Relaxed point defects in In5As3S3 (Cm)

Each is one defect in a periodic cell, named by the atoms that it adds and removes. Nearby atoms may have rearranged, and its site needn't be the most stable one. Unless it was free, the lattice is the bulk crystal's, which may come from another functional.

One In vacancy (As18In29S18, net moment 1 μB), relaxed in r2SCAN+rVV10:
65
Lattice="10.6698 -6.236 -0.0959 10.6698 6.236 -0.0959 16.4767 0 13.4846" pbc="T T T"
As 17.671 -2.089 2.331
As 17.671 2.089 2.331
As 14.038 -4.426 2.44
As 10.588 -2.118 2.424
S 14.124 0 2.428
As 10.588 2.118 2.424
As 14.038 4.426 2.44
S 7.082 0 2.535
S 21.561 0 3.127
In 16.477 -4.236 3.276
In 13.061 -2.142 3.269
In 13.061 2.142 3.269
In 16.477 4.236 3.276
In 20.054 -2.064 3.38
In 16.452 0 3.376
In 20.054 2.064 3.38
In 9.423 0 3.48
As 23.212 0 4.748
S 16.437 -4.235 5.809
S 12.962 -2.069 5.8
S 12.962 2.069 5.8
S 16.437 4.235 5.809
S 19.933 -2.098 5.872
As 16.93 0 5.92
S 19.933 2.098 5.872
As 9.817 0 6.042
In 22.42 -2.022 6.366
In 22.42 2.022 6.366
In 18.865 -4.31 6.529
In 15.398 -2.006 6.527
In 15.398 2.006 6.527
In 18.865 4.31 6.529
As 22.392 -2.031 9.02
As 22.392 2.031 9.02
S 25.964 0 9.138
As 18.797 -4.158 9.162
As 15.254 -2.086 9.17
S 18.79 0 9.206
As 15.254 2.086 9.17
As 18.797 4.158 9.162
S 11.755 0 9.288
In 21.249 -4.177 10.021
In 24.793 -2.024 10.04
In 24.793 2.024 10.04
In 21.249 4.177 10.021
In 17.665 -2.038 10.147
In 21.127 0 10.143
In 17.665 2.038 10.147
In 28.294 0 10.165
In 14.088 0 10.266
S 31.925 -2.074 12.44
S 31.925 2.074 12.44
S 28.359 -4.195 12.549
S 24.782 -2.035 12.545
S 24.782 2.035 12.545
S 28.359 4.195 12.549
As 35.908 0 12.624
As 21.673 0 12.668
As 28.76 0 12.701
In 23.677 -4.233 13.272
In 27.221 -2.012 13.273
In 27.221 2.012 13.273
In 23.677 4.233 13.272
In 20.144 -1.987 13.387
In 20.144 1.987 13.387
